Relaxed point defects in ZnTe (P63mc)

Each is one defect in a periodic cell, named by the atoms that it adds and removes. Nearby atoms may have rearranged, and its site needn't be the most stable one. Unless it was free, the lattice is the bulk crystal's, which may come from another functional.

Li in place of one Zn atom (LiTe48Zn47, charge -1), relaxed in r2SCAN+rVV10:
96
Lattice="0 0 14.1271 12.8645 7.4273 0 0 14.8546 0" pbc="T T T"
Zn 2.092 6.191 0.015
Zn 6.411 6.173 0.029
Zn 10.688 6.205 0.018
Zn 4.273 9.895 0.036
Zn 8.571 9.861 0.01
Li 12.846 9.896 0.04
Zn 2.157 13.64 0.01
Zn 6.431 13.601 0.029
Zn 10.745 13.611 0.018
Zn 4.263 17.284 0.019
Zn 8.563 17.321 0.038
Zn 12.849 17.336 0.03
Te 0.016 2.489 2.696
Te 2.145 6.198 2.67
Te 6.441 6.193 2.67
Te 10.727 6.207 2.669
Te 0.01 9.914 2.671
Te 4.302 9.912 2.672
Te 8.592 9.902 2.666
Te 2.161 13.633 2.668
Te 6.449 13.622 2.669
Te 10.74 13.625 2.669
Te 4.297 17.328 2.671
Te 8.589 17.338 2.673
Zn 2.124 1.263 3.586
Zn 0.013 4.926 3.59
Zn 4.292 4.954 3.552
Zn 8.594 4.964 3.558
Zn 2.158 8.668 3.556
Zn 6.452 8.674 3.556
Zn 10.767 8.699 3.584
Zn 0.013 12.399 3.551
Zn 4.297 12.392 3.556
Zn 8.599 12.38 3.552
Zn 6.442 16.102 3.558
Zn 10.734 16.094 3.558
Te 4.276 4.942 6.196
Te 8.561 4.943 6.201
Te 2.131 8.659 6.199
Te 6.419 8.658 6.199
Te 10.705 8.658 6.226
Te 4.28 12.369 6.199
Te 8.566 12.37 6.195
Te 12.854 12.379 6.23
Te 2.14 16.079 6.226
Te 6.422 16.084 6.201
Te 10.71 16.087 6.201
Te 12.855 19.801 6.195
Zn 2.136 6.183 7.106
Zn 6.416 6.179 7.101
Zn 4.275 9.893 7.099
Zn 8.561 9.896 7.105
Zn 12.855 9.893 7.132
Zn 2.135 13.602 7.106
Zn 6.423 13.605 7.1
Zn 10.704 13.611 7.104
Zn 4.279 17.321 7.106
Zn 8.564 17.321 7.102
Zn 12.852 17.325 7.101
Zn 10.708 21.031 7.1
Te 4.307 2.487 9.735
Te 2.161 6.201 9.735
Te 6.443 6.196 9.741
Te 0.01 9.911 9.741
Te 4.302 9.909 9.736
Te 8.587 9.914 9.734
Te 2.154 13.617 9.735
Te 6.446 13.62 9.739
Te 10.727 13.63 9.733
Te 8.587 17.342 9.741
Te 10.736 21.048 9.728
Te 0.013 2.483 9.761
Zn 8.594 4.965 10.641
Zn 2.157 8.674 10.639
Zn 6.449 8.675 10.638
Zn 0.011 12.389 10.647
Zn 4.299 12.386 10.637
Zn 8.594 12.384 10.648
Zn 6.446 16.098 10.641
Zn 10.73 16.102 10.643
Zn 0.011 4.978 10.664
Zn 4.298 4.96 10.652
Zn 10.723 8.662 10.666
Zn 2.176 16.092 10.666
Te 4.266 4.939 13.287
Te 10.689 8.646 13.263
Te 2.136 8.682 13.272
Te 6.395 8.653 13.272
Te 4.291 12.356 13.271
Te 8.573 12.369 13.282
Te 12.852 12.388 13.26
Te 2.143 16.08 13.261
Te 6.443 16.081 13.275
Te 10.701 16.103 13.277
Te 8.552 19.781 13.274
Te 12.856 19.809 13.282

One Zn vacancy (Te36Zn35), relaxed in r2SCAN+rVV10:
71
Lattice="-12.8645 0 0 6.4322 -11.1409 0 0 0 14.1271" pbc="T T T"
Zn -2.21 -8.703 0.015
Zn 2.21 -8.703 0.015
Zn -8.51 -4.99 0.015
Zn -4.354 -4.99 0.015
Zn 0 -4.952 0.037
Zn -10.721 -1.161 0.015
Zn -6.432 -1.238 0.029
Zn -2.144 -1.161 0.015
Te -6.432 -8.665 2.463
Te -2.162 -8.678 2.666
Te 2.162 -8.678 2.666
Te -8.557 -4.96 2.666
Te -4.308 -4.96 2.666
Te 0 -4.952 2.673
Te -10.718 -1.216 2.666
Te -6.432 -1.238 2.672
Te -2.146 -1.216 2.666
Zn -2.158 -6.198 3.545
Zn 2.158 -6.198 3.545
Zn 0 -2.459 3.545
Zn 0 -9.894 3.561
Zn -4.391 -9.844 3.557
Zn 4.391 -9.844 3.557
Zn -6.432 -6.308 3.557
Zn -8.584 -2.48 3.561
Zn -4.28 -2.48 3.561
Te -4.296 -9.898 6.202
Te 0 -9.9 6.206
Te 4.296 -9.898 6.202
Te -6.432 -6.199 6.202
Te -2.146 -6.191 6.195
Te 2.146 -6.191 6.195
Te -8.579 -2.478 6.206
Te -4.285 -2.478 6.206
Te 0 -2.474 6.195
Zn -6.432 -8.665 7.133
Zn -2.153 -8.664 7.104
Zn 2.153 -8.664 7.104
Zn -8.573 -4.959 7.104
Zn -4.292 -4.959 7.104
Zn 0 -4.952 7.092
Zn -10.725 -1.231 7.104
Zn -6.432 -1.238 7.097
Zn -2.139 -1.231 7.104
Te -2.154 -8.669 9.744
Te 2.154 -8.669 9.744
Te -8.568 -4.958 9.744
Te -4.296 -4.958 9.744
Te 0 -4.952 9.734
Te -10.722 -1.228 9.744
Te -6.432 -1.238 9.737
Te -2.143 -1.228 9.744
Te -6.432 -8.665 9.754
Zn 0 -9.9 10.637
Zn -2.145 -6.19 10.644
Zn 2.145 -6.19 10.644
Zn -8.579 -2.477 10.637
Zn -4.286 -2.477 10.637
Zn 0 -2.475 10.644
Zn -4.285 -9.905 10.724
Zn 4.285 -9.905 10.724
Zn -6.432 -6.186 10.724
Te 0 -9.897 13.273
Te -4.42 -9.827 13.315
Te 4.42 -9.827 13.315
Te -6.432 -6.342 13.315
Te -2.152 -6.194 13.278
Te 2.152 -6.194 13.278
Te -8.581 -2.479 13.273
Te -4.283 -2.479 13.273
Te 0 -2.466 13.278
